Relaxed structures from a DFT study of Mn at the Σ11 (332)[1-10] symmetric tilt grain boundary in fcc Cu

They can include metastable forms and reference structures, such as a clean host or a free molecule. Learned potentials proposed many of the starting structures, and made any amorphous part.

A periodic cell (Cu247Mn, net moment 4.4 μB), relaxed in r2SCAN with the first 40 atoms held:
248
Lattice="10.1135 0 0 5.0567 11.8591 0 0 0 24.1077" pbc="T T T"
Cu 1.264 0.145 0.593
Cu 3.793 0.145 0.593
Cu 6.321 0.145 0.593
Cu 8.849 0.145 0.593
Cu 2.528 2.314 0.646
Cu 5.057 2.314 0.646
Cu 7.585 2.314 0.646
Cu 10.113 2.314 0.646
Cu 3.793 4.415 1.07
Cu 6.321 4.415 1.07
Cu 8.849 4.415 1.07
Cu 11.377 4.415 1.07
Cu 5.057 6.715 1.414
Cu 7.585 6.715 1.414
Cu 10.113 6.715 1.414
Cu 12.641 6.715 1.414
Cu 6.321 8.959 1.498
Cu 8.849 8.959 1.498
Cu 11.377 8.959 1.498
Cu 13.906 8.959 1.498
Cu 3.793 3.03 22.609
Cu 6.321 3.03 22.609
Cu 8.849 3.03 22.609
Cu 11.377 3.03 22.609
Cu 2.528 0.786 22.694
Cu 5.057 0.786 22.694
Cu 7.585 0.786 22.694
Cu 10.113 0.786 22.694
Cu 6.321 10.344 23.037
Cu 8.849 10.344 23.037
Cu 11.377 10.344 23.037
Cu 13.906 10.344 23.037
Cu 3.793 6.074 23.515
Cu 6.321 6.074 23.515
Cu 8.849 6.074 23.515
Cu 11.377 6.074 23.515
Cu 5.057 8.244 23.462
Cu 7.585 8.244 23.462
Cu 10.113 8.244 23.462
Cu 12.641 8.244 23.462
Cu 5.056 10.945 2.361
Cu 7.585 10.945 2.361
Cu 10.114 10.945 2.362
Cu 12.642 10.945 2.362
Cu 1.264 1.303 2.696
Cu 3.793 1.303 2.697
Cu 6.321 1.303 2.698
Cu 8.849 1.303 2.697
Cu 2.528 3.444 2.981
Cu 5.056 3.446 2.984
Cu 7.584 3.446 2.984
Cu 10.113 3.444 2.981
Cu 3.793 5.647 3.294
Cu 6.321 5.647 3.296
Cu 8.849 5.647 3.294
Cu 11.377 5.646 3.291
Cu 5.057 7.879 3.577
Cu 7.584 7.879 3.576
Cu 10.113 7.879 3.575
Cu 12.642 7.879 3.576
Cu 6.32 9.932 4.181
Cu 8.848 9.932 4.181
Cu 11.377 9.931 4.181
Cu 13.905 9.931 4.181
Cu 2.526 0.222 4.612
Cu 5.056 0.222 4.614
Cu 7.583 0.222 4.615
Cu 10.112 0.222 4.612
Cu 1.263 2.4 4.916
Cu 3.792 2.401 4.918
Cu 6.319 2.403 4.92
Cu 8.847 2.401 4.918
Cu 2.528 4.581 5.201
Cu 5.057 4.585 5.209
Cu 7.584 4.585 5.209
Cu 10.113 4.582 5.201
Cu 3.793 6.78 5.514
Cu 6.321 6.779 5.517
Cu 8.85 6.78 5.514
Cu 11.378 6.778 5.509
Cu 5.057 8.893 6.02
Cu 7.585 8.893 6.019
Cu 10.114 8.892 6.02
Cu 12.641 8.892 6.021
Cu 6.32 11 6.534
Cu 8.846 11 6.531
Cu 11.377 10.999 6.534
Cu 13.907 11 6.532
Cu 2.529 1.331 6.84
Cu 5.058 1.329 6.845
Cu 7.584 1.329 6.845
Cu 10.113 1.331 6.84
Cu 3.796 3.511 7.13
Cu 6.323 3.514 7.134
Cu 8.849 3.511 7.13
Cu 11.379 3.51 7.129
Cu 2.53 5.684 7.418
Cu 5.057 5.695 7.435
Cu 7.587 5.696 7.435
Cu 10.114 5.685 7.418
Cu 11.378 7.845 7.857
Cu 3.796 7.854 7.855
Cu 6.322 7.855 7.856
Cu 8.847 7.854 7.855
Cu 5.058 9.904 8.48
Cu 7.581 9.905 8.479
Cu 10.107 9.906 8.475
Cu 12.647 9.905 8.475
Cu 1.264 0.277 8.758
Cu 3.789 0.276 8.759
Cu 6.321 0.264 8.765
Cu 8.853 0.276 8.759
Cu 2.53 2.474 9.066
Cu 5.062 2.466 9.069
Cu 7.583 2.466 9.069
Cu 10.115 2.474 9.066
Cu 3.803 4.603 9.353
Cu 6.321 4.615 9.356
Cu 8.839 4.602 9.353
Cu 11.378 4.61 9.354
Cu 10.086 6.79 9.642
Cu 12.667 6.79 9.642
Cu 5.064 6.836 9.675
Cu 7.576 6.836 9.675
Mn 11.376 8.745 10.63
Cu 3.823 8.817 10.57
Cu 6.319 8.821 10.571
Cu 8.815 8.819 10.565
Cu 5.061 11.077 10.646
Cu 7.581 11.077 10.646
Cu 10.101 11.08 10.649
Cu 12.654 11.08 10.649
Cu 1.268 1.527 10.987
Cu 3.792 1.528 10.989
Cu 6.324 1.521 10.996
Cu 8.857 1.529 10.989
Cu 2.526 3.634 11.406
Cu 5.057 3.623 11.408
Cu 7.586 3.623 11.408
Cu 10.118 3.634 11.405
Cu 3.796 5.797 11.454
Cu 6.32 5.793 11.458
Cu 8.844 5.796 11.454
Cu 11.377 5.831 11.451
Cu 5.062 9.561 12.712
Cu 7.579 9.561 12.711
Cu 6.32 11.733 12.652
Cu 8.842 11.732 12.653
Cu 11.377 11.714 12.651
Cu 13.913 11.732 12.653
Cu 10.095 9.569 12.752
Cu 12.659 9.57 12.753
Cu 3.787 7.457 13.12
Cu 6.319 7.454 13.12
Cu 8.852 7.456 13.12
Cu 11.376 7.456 13.162
Cu 1.265 2.913 13.544
Cu 3.793 2.912 13.546
Cu 8.851 2.912 13.546
Cu 2.524 5.158 13.461
Cu 5.054 5.156 13.464
Cu 7.585 5.156 13.464
Cu 10.115 5.158 13.461
Cu 6.322 2.912 13.55
Cu 2.527 0.932 14.423
Cu 5.057 0.927 14.419
Cu 7.584 0.927 14.419
Cu 10.115 0.932 14.424
Cu 6.32 10.57 14.759
Cu 8.841 10.575 14.769
Cu 11.377 10.572 14.773
Cu 13.912 10.575 14.769
Cu 5.056 8.421 15.039
Cu 7.584 8.421 15.039
Cu 10.108 8.422 15.059
Cu 12.645 8.422 15.06
Cu 3.79 6.219 15.348
Cu 6.319 6.219 15.348
Cu 8.849 6.219 15.348
Cu 11.376 6.212 15.362
Cu 2.529 3.985 15.627
Cu 5.058 3.987 15.628
Cu 7.585 3.986 15.628
Cu 10.113 3.985 15.626
Cu 1.265 1.937 16.246
Cu 3.794 1.936 16.243
Cu 6.321 1.935 16.242
Cu 8.848 1.936 16.243
Cu 5.06 11.647 16.679
Cu 7.583 11.647 16.678
Cu 10.113 11.645 16.678
Cu 12.643 11.645 16.678
Cu 6.322 9.461 16.975
Cu 8.848 9.462 16.981
Cu 11.378 9.461 16.986
Cu 13.909 9.462 16.982
Cu 5.056 7.276 17.264
Cu 7.584 7.276 17.264
Cu 10.113 7.274 17.271
Cu 12.641 7.274 17.271
Cu 3.793 5.082 17.571
Cu 6.322 5.083 17.57
Cu 8.85 5.082 17.571
Cu 11.378 5.078 17.577
Cu 2.529 2.972 18.083
Cu 5.057 2.973 18.082
Cu 7.584 2.973 18.082
Cu 10.113 2.972 18.083
Cu 1.263 0.864 18.597
Cu 3.791 0.863 18.594
Cu 6.32 0.863 18.594
Cu 8.848 0.863 18.594
Cu 5.057 10.527 18.901
Cu 7.584 10.527 18.901
Cu 10.113 10.527 18.902
Cu 12.642 10.527 18.902
Cu 3.791 8.342 19.191
Cu 6.319 8.342 19.189
Cu 8.847 8.342 19.19
Cu 11.376 8.341 19.194
Cu 5.056 6.161 19.492
Cu 7.584 6.161 19.492
Cu 10.112 6.16 19.495
Cu 12.641 6.16 19.495
Cu 3.792 4.01 19.922
Cu 6.32 4.011 19.922
Cu 8.848 4.01 19.922
Cu 11.377 4.008 19.925
Cu 2.529 1.958 20.534
Cu 5.057 1.958 20.533
Cu 7.584 1.958 20.533
Cu 10.112 1.958 20.534
Cu 6.322 11.583 20.813
Cu 8.85 11.583 20.813
Cu 11.378 11.583 20.813
Cu 13.907 11.583 20.813
Cu 5.057 9.381 21.123
Cu 7.585 9.381 21.123
Cu 10.113 9.381 21.124
Cu 12.642 9.381 21.124
Cu 3.793 7.237 21.411
Cu 6.321 7.237 21.411
Cu 8.849 7.237 21.411
Cu 11.378 7.237 21.412
Cu 2.529 5.017 21.746
Cu 5.057 5.017 21.745
Cu 7.585 5.017 21.745
Cu 10.113 5.017 21.746

A periodic cell (Cu247Mn, net moment 4.3 μB), relaxed in r2SCAN with the first 40 atoms held:
248
Lattice="10.1135 0 0 5.0567 11.8591 0 0 0 24.1077" pbc="T T T"
Cu 1.264 0.145 0.593
Cu 3.793 0.145 0.593
Cu 6.321 0.145 0.593
Cu 8.849 0.145 0.593
Cu 2.528 2.314 0.646
Cu 5.057 2.314 0.646
Cu 7.585 2.314 0.646
Cu 10.113 2.314 0.646
Cu 3.793 4.415 1.07
Cu 6.321 4.415 1.07
Cu 8.849 4.415 1.07
Cu 11.377 4.415 1.07
Cu 5.057 6.715 1.414
Cu 7.585 6.715 1.414
Cu 10.113 6.715 1.414
Cu 12.641 6.715 1.414
Cu 6.321 8.959 1.498
Cu 8.849 8.959 1.498
Cu 11.377 8.959 1.498
Cu 13.906 8.959 1.498
Cu 3.793 3.03 22.609
Cu 6.321 3.03 22.609
Cu 8.849 3.03 22.609
Cu 11.377 3.03 22.609
Cu 2.528 0.786 22.694
Cu 5.057 0.786 22.694
Cu 7.585 0.786 22.694
Cu 10.113 0.786 22.694
Cu 6.321 10.344 23.037
Cu 8.849 10.344 23.037
Cu 11.377 10.344 23.037
Cu 13.906 10.344 23.037
Cu 3.793 6.074 23.515
Cu 6.321 6.074 23.515
Cu 8.849 6.074 23.515
Cu 11.377 6.074 23.515
Cu 5.057 8.244 23.462
Cu 7.585 8.244 23.462
Cu 10.113 8.244 23.462
Cu 12.641 8.244 23.462
Cu 5.057 10.946 2.361
Cu 7.585 10.945 2.361
Cu 10.113 10.945 2.361
Cu 12.642 10.945 2.361
Cu 1.263 1.301 2.698
Cu 3.793 1.299 2.7
Cu 6.32 1.299 2.7
Cu 8.85 1.301 2.698
Cu 2.529 3.441 2.983
Cu 5.056 3.442 2.984
Cu 7.584 3.441 2.983
Cu 10.113 3.44 2.982
Cu 3.793 5.644 3.293
Cu 6.32 5.644 3.293
Cu 8.849 5.641 3.289
Cu 11.378 5.641 3.289
Cu 5.057 7.88 3.576
Cu 7.585 7.88 3.574
Cu 10.114 7.879 3.569
Cu 12.642 7.88 3.574
Cu 6.32 9.934 4.179
Cu 8.848 9.933 4.178
Cu 11.377 9.934 4.178
Cu 13.905 9.934 4.179
Cu 2.523 0.221 4.616
Cu 5.055 0.218 4.621
Cu 7.587 0.221 4.616
Cu 10.112 0.22 4.62
Cu 1.263 2.397 4.92
Cu 3.792 2.395 4.923
Cu 6.319 2.395 4.923
Cu 8.847 2.397 4.921
Cu 2.529 4.577 5.204
Cu 5.056 4.579 5.207
Cu 7.583 4.577 5.204
Cu 10.113 4.575 5.202
Cu 3.793 6.775 5.51
Cu 6.321 6.775 5.51
Cu 8.848 6.767 5.498
Cu 11.38 6.767 5.498
Cu 5.057 8.895 6.014
Cu 7.583 8.894 6.012
Cu 10.113 8.885 6.005
Cu 12.644 8.895 6.012
Cu 6.317 10.998 6.546
Cu 8.839 11 6.54
Cu 11.387 10.999 6.541
Cu 13.909 10.998 6.546
Cu 2.526 1.331 6.851
Cu 5.057 1.321 6.855
Cu 7.588 1.332 6.852
Cu 10.114 1.332 6.85
Cu 3.798 3.505 7.135
Cu 6.319 3.505 7.136
Cu 8.851 3.513 7.133
Cu 11.38 3.513 7.133
Cu 2.541 5.676 7.425
Cu 5.058 5.688 7.431
Cu 7.576 5.676 7.425
Cu 10.115 5.683 7.422
Cu 3.801 7.84 7.839
Cu 6.314 7.84 7.839
Cu 8.827 7.807 7.81
Cu 11.401 7.807 7.81
Cu 5.056 9.887 8.497
Cu 7.554 9.878 8.495
Cu 12.672 9.877 8.497
Mn 10.113 9.85 8.551
Cu 1.262 0.275 8.771
Cu 3.783 0.288 8.78
Cu 6.33 0.289 8.781
Cu 8.851 0.275 8.771
Cu 2.525 2.491 9.074
Cu 5.059 2.485 9.078
Cu 7.592 2.491 9.075
Cu 10.115 2.486 9.071
Cu 3.793 4.632 9.355
Cu 6.322 4.632 9.355
Cu 8.853 4.642 9.352
Cu 11.375 4.642 9.352
Cu 5.056 6.856 9.672
Cu 7.582 6.861 9.666
Cu 10.113 6.886 9.657
Cu 12.644 6.861 9.666
Cu 3.794 8.816 10.605
Cu 6.315 8.816 10.605
Cu 8.836 8.791 10.672
Cu 11.386 8.791 10.674
Cu 5.056 11.072 10.654
Cu 7.592 11.065 10.656
Cu 10.113 11.108 10.704
Cu 12.634 11.065 10.656
Cu 1.268 1.533 10.99
Cu 3.794 1.54 11.002
Cu 6.328 1.54 11.003
Cu 8.855 1.533 10.991
Cu 2.526 3.646 11.4
Cu 5.058 3.646 11.403
Cu 7.59 3.646 11.4
Cu 10.115 3.647 11.398
Cu 8.852 5.831 11.447
Cu 11.374 5.83 11.447
Cu 3.79 5.82 11.451
Cu 6.322 5.82 11.451
Cu 5.055 9.571 12.725
Cu 7.576 9.575 12.742
Cu 12.648 9.575 12.743
Cu 6.317 11.74 12.655
Cu 8.835 11.747 12.673
Cu 11.389 11.747 12.673
Cu 13.907 11.74 12.655
Cu 10.112 9.582 12.752
Cu 3.789 7.465 13.126
Cu 6.319 7.466 13.126
Cu 8.846 7.467 13.135
Cu 11.375 7.466 13.135
Cu 1.263 2.918 13.535
Cu 3.792 2.915 13.536
Cu 6.322 2.915 13.536
Cu 8.851 2.918 13.535
Cu 2.525 5.165 13.456
Cu 5.055 5.165 13.458
Cu 7.585 5.165 13.456
Cu 10.112 5.166 13.456
Cu 2.521 0.943 14.432
Cu 5.056 0.94 14.43
Cu 7.591 0.943 14.432
Cu 10.112 0.941 14.427
Cu 6.317 10.58 14.767
Cu 8.846 10.579 14.775
Cu 11.377 10.578 14.775
Cu 13.906 10.579 14.767
Cu 5.055 8.426 15.046
Cu 7.582 8.426 15.051
Cu 10.112 8.426 15.055
Cu 12.641 8.426 15.052
Cu 3.79 6.221 15.347
Cu 6.319 6.221 15.347
Cu 8.847 6.22 15.35
Cu 11.375 6.22 15.35
Cu 2.528 3.987 15.619
Cu 5.057 3.987 15.62
Cu 7.585 3.987 15.619
Cu 10.113 3.988 15.62
Cu 1.262 1.943 16.253
Cu 3.792 1.941 16.251
Cu 6.321 1.941 16.251
Cu 8.851 1.943 16.253
Cu 7.584 11.649 16.681
Cu 10.113 11.649 16.683
Cu 12.643 11.649 16.681
Cu 5.056 11.65 16.68
Cu 6.321 9.464 16.98
Cu 8.849 9.464 16.985
Cu 11.378 9.463 16.985
Cu 13.907 9.464 16.98
Cu 5.055 7.277 17.265
Cu 7.584 7.277 17.266
Cu 10.112 7.276 17.269
Cu 12.641 7.277 17.267
Cu 3.793 5.082 17.567
Cu 6.321 5.082 17.567
Cu 8.85 5.082 17.569
Cu 11.378 5.082 17.569
Cu 2.528 2.977 18.086
Cu 5.056 2.976 18.086
Cu 7.584 2.977 18.086
Cu 10.113 2.977 18.088
Cu 1.263 0.866 18.598
Cu 3.791 0.866 18.598
Cu 6.319 0.866 18.598
Cu 8.848 0.866 18.598
Cu 5.056 10.528 18.901
Cu 7.584 10.528 18.903
Cu 10.113 10.528 18.904
Cu 12.642 10.528 18.903
Cu 3.79 8.343 19.19
Cu 6.319 8.343 19.19
Cu 8.847 8.342 19.192
Cu 11.375 8.342 19.192
Cu 5.055 6.161 19.491
Cu 7.583 6.161 19.491
Cu 10.112 6.16 19.493
Cu 12.641 6.161 19.492
Cu 3.792 4.012 19.923
Cu 6.32 4.013 19.923
Cu 8.848 4.012 19.925
Cu 11.377 4.012 19.925
Cu 2.528 1.96 20.536
Cu 5.056 1.96 20.536
Cu 7.584 1.96 20.536
Cu 10.113 1.96 20.536
Cu 6.321 11.584 20.814
Cu 8.85 11.584 20.814
Cu 11.378 11.584 20.814
Cu 13.907 11.584 20.814
Cu 5.057 9.381 21.123
Cu 7.585 9.381 21.124
Cu 10.113 9.381 21.124
Cu 12.642 9.381 21.124
Cu 3.793 7.237 21.41
Cu 6.321 7.237 21.41
Cu 8.849 7.237 21.411
Cu 11.378 7.237 21.411
Cu 2.529 5.018 21.746
Cu 5.057 5.018 21.746
Cu 7.585 5.018 21.745
Cu 10.113 5.017 21.747

A periodic cell (Cu247Mn, net moment 4.3 μB), relaxed in r2SCAN with the first 40 atoms held:
248
Lattice="10.1135 0 0 5.0567 11.8591 0 0 0 24.1077" pbc="T T T"
Cu 1.264 0.145 0.593
Cu 3.793 0.145 0.593
Cu 6.321 0.145 0.593
Cu 8.849 0.145 0.593
Cu 2.528 2.314 0.646
Cu 5.057 2.314 0.646
Cu 7.585 2.314 0.646
Cu 10.113 2.314 0.646
Cu 3.793 4.415 1.07
Cu 6.321 4.415 1.07
Cu 8.849 4.415 1.07
Cu 11.377 4.415 1.07
Cu 5.057 6.715 1.414
Cu 7.585 6.715 1.414
Cu 10.113 6.715 1.414
Cu 12.641 6.715 1.414
Cu 6.321 8.959 1.498
Cu 8.849 8.959 1.498
Cu 11.377 8.959 1.498
Cu 13.906 8.959 1.498
Cu 3.793 3.03 22.609
Cu 6.321 3.03 22.609
Cu 8.849 3.03 22.609
Cu 11.377 3.03 22.609
Cu 2.528 0.786 22.694
Cu 5.057 0.786 22.694
Cu 7.585 0.786 22.694
Cu 10.113 0.786 22.694
Cu 6.321 10.344 23.037
Cu 8.849 10.344 23.037
Cu 11.377 10.344 23.037
Cu 13.906 10.344 23.037
Cu 3.793 6.074 23.515
Cu 6.321 6.074 23.515
Cu 8.849 6.074 23.515
Cu 11.377 6.074 23.515
Cu 5.057 8.244 23.462
Cu 7.585 8.244 23.462
Cu 10.113 8.244 23.462
Cu 12.641 8.244 23.462
Cu 5.057 10.944 2.359
Cu 7.586 10.945 2.361
Cu 10.114 10.946 2.363
Cu 12.641 10.945 2.362
Cu 1.265 1.302 2.697
Cu 3.793 1.302 2.698
Cu 6.321 1.302 2.699
Cu 8.849 1.302 2.697
Cu 2.528 3.444 2.983
Cu 5.056 3.445 2.983
Cu 7.584 3.444 2.983
Cu 10.113 3.444 2.982
Cu 3.792 5.645 3.293
Cu 6.321 5.645 3.293
Cu 8.849 5.646 3.293
Cu 11.377 5.646 3.293
Cu 5.057 7.879 3.572
Cu 7.586 7.878 3.575
Cu 10.113 7.879 3.576
Cu 12.641 7.878 3.576
Cu 6.32 9.93 4.179
Cu 8.849 9.932 4.182
Cu 11.376 9.932 4.182
Cu 13.905 9.93 4.179
Cu 2.527 0.221 4.616
Cu 5.055 0.221 4.618
Cu 7.583 0.221 4.615
Cu 10.112 0.219 4.608
Cu 1.263 2.401 4.918
Cu 3.792 2.401 4.92
Cu 6.319 2.401 4.92
Cu 8.848 2.401 4.917
Cu 2.528 4.582 5.205
Cu 5.056 4.583 5.207
Cu 7.585 4.582 5.205
Cu 10.113 4.583 5.204
Cu 3.794 6.777 5.509
Cu 6.32 6.777 5.509
Cu 8.85 6.777 5.512
Cu 11.378 6.777 5.512
Cu 5.057 8.888 6.015
Cu 7.586 8.889 6.018
Cu 10.113 8.89 6.02
Cu 12.641 8.889 6.018
Cu 6.32 10.993 6.529
Cu 8.849 10.997 6.538
Cu 11.377 10.997 6.538
Cu 13.906 10.993 6.529
Cu 2.529 1.331 6.845
Cu 5.057 1.331 6.847
Cu 7.586 1.331 6.845
Cu 10.114 1.325 6.832
Cu 3.795 3.514 7.133
Cu 6.323 3.514 7.133
Cu 8.852 3.514 7.129
Cu 11.38 3.515 7.13
Cu 2.534 5.695 7.425
Cu 5.059 5.694 7.432
Cu 7.583 5.695 7.425
Cu 10.115 5.693 7.428
Cu 3.794 7.846 7.849
Cu 6.321 7.846 7.849
Cu 8.85 7.845 7.854
Cu 11.378 7.845 7.854
Cu 5.056 9.887 8.476
Cu 7.585 9.889 8.476
Cu 10.113 9.89 8.481
Cu 12.641 9.889 8.476
Cu 1.265 0.257 8.746
Cu 8.849 0.257 8.745
Cu 3.792 0.269 8.76
Cu 6.321 0.269 8.76
Cu 2.53 2.477 9.069
Cu 5.059 2.476 9.069
Cu 7.587 2.477 9.069
Cu 10.116 2.463 9.05
Cu 8.84 4.629 9.348
Cu 11.388 4.629 9.348
Cu 3.797 4.621 9.354
Cu 6.318 4.621 9.354
Cu 5.056 6.843 9.675
Cu 7.577 6.842 9.67
Cu 10.113 6.833 9.673
Cu 12.649 6.842 9.67
Cu 3.79 8.812 10.573
Cu 6.319 8.812 10.573
Cu 8.848 8.804 10.575
Cu 11.374 8.805 10.574
Cu 7.59 11.048 10.639
Cu 12.636 11.048 10.639
Cu 5.056 11.053 10.638
Cu 10.113 11.057 10.642
Cu 1.29 1.47 10.955
Cu 3.805 1.505 10.983
Cu 6.318 1.505 10.983
Cu 8.832 1.469 10.954
Cu 2.555 3.607 11.421
Cu 5.058 3.613 11.414
Cu 7.562 3.608 11.419
Mn 10.115 3.606 11.443
Cu 3.798 5.792 11.455
Cu 6.316 5.792 11.455
Cu 8.832 5.826 11.46
Cu 11.395 5.827 11.46
Cu 6.319 11.705 12.644
Cu 8.847 11.707 12.643
Cu 11.377 11.706 12.644
Cu 13.905 11.705 12.644
Cu 5.055 9.541 12.709
Cu 7.583 9.542 12.708
Cu 10.112 9.545 12.708
Cu 12.641 9.542 12.708
Cu 3.788 7.443 13.128
Cu 6.32 7.443 13.128
Cu 8.847 7.455 13.146
Cu 11.374 7.455 13.146
Cu 5.055 5.149 13.467
Cu 2.525 5.151 13.47
Cu 7.586 5.151 13.47
Cu 10.112 5.19 13.492
Cu 1.277 2.924 13.634
Cu 3.797 2.908 13.572
Cu 6.318 2.908 13.572
Cu 8.838 2.926 13.635
Cu 2.529 0.907 14.414
Cu 5.056 0.911 14.412
Cu 7.583 0.908 14.414
Cu 10.112 0.914 14.411
Cu 6.318 10.558 14.756
Cu 8.847 10.556 14.755
Cu 11.376 10.556 14.755
Cu 13.905 10.558 14.755
Cu 5.055 8.415 15.043
Cu 7.58 8.416 15.05
Cu 12.644 8.416 15.05
Cu 10.112 8.417 15.056
Cu 3.793 6.218 15.356
Cu 6.317 6.218 15.355
Cu 8.841 6.224 15.371
Cu 11.382 6.224 15.371
Cu 5.056 3.992 15.64
Cu 2.535 3.999 15.654
Cu 7.578 4 15.654
Cu 10.113 4.003 15.658
Cu 1.265 1.934 16.235
Cu 3.792 1.933 16.232
Cu 6.321 1.933 16.232
Cu 8.848 1.934 16.235
Cu 5.057 11.642 16.668
Cu 7.585 11.64 16.67
Cu 10.114 11.64 16.669
Cu 12.642 11.64 16.669
Cu 6.321 9.46 16.978
Cu 8.849 9.46 16.98
Cu 11.379 9.46 16.98
Cu 13.908 9.46 16.978
Cu 5.056 7.278 17.271
Cu 7.581 7.278 17.276
Cu 10.112 7.277 17.278
Cu 12.644 7.278 17.276
Cu 3.795 5.087 17.585
Cu 6.319 5.087 17.585
Cu 8.849 5.086 17.59
Cu 11.379 5.086 17.59
Cu 2.528 2.97 18.081
Cu 5.056 2.97 18.078
Cu 7.584 2.971 18.081
Cu 10.113 2.97 18.082
Cu 1.263 0.861 18.588
Cu 3.791 0.861 18.587
Cu 6.319 0.861 18.586
Cu 8.848 0.861 18.588
Cu 5.056 10.528 18.897
Cu 7.584 10.528 18.898
Cu 10.113 10.527 18.899
Cu 12.642 10.528 18.898
Cu 3.792 8.345 19.194
Cu 6.318 8.345 19.194
Cu 8.847 8.344 19.194
Cu 11.376 8.345 19.194
Cu 5.056 6.165 19.501
Cu 7.584 6.164 19.503
Cu 10.112 6.163 19.505
Cu 12.641 6.164 19.503
Cu 3.792 4.008 19.923
Cu 6.32 4.008 19.923
Cu 8.848 4.007 19.926
Cu 11.377 4.007 19.926
Cu 2.528 1.955 20.53
Cu 5.056 1.956 20.53
Cu 7.584 1.955 20.53
Cu 10.113 1.955 20.531
Cu 6.321 11.584 20.811
Cu 8.85 11.584 20.811
Cu 11.378 11.584 20.81
Cu 13.907 11.584 20.811
Cu 5.057 9.384 21.124
Cu 7.585 9.384 21.123
Cu 10.113 9.384 21.124
Cu 12.642 9.384 21.123
Cu 3.793 7.241 21.415
Cu 6.321 7.241 21.415
Cu 8.85 7.24 21.416
Cu 11.378 7.24 21.416
Cu 2.529 5.017 21.747
Cu 5.057 5.017 21.745
Cu 7.585 5.017 21.747
Cu 10.113 5.017 21.747
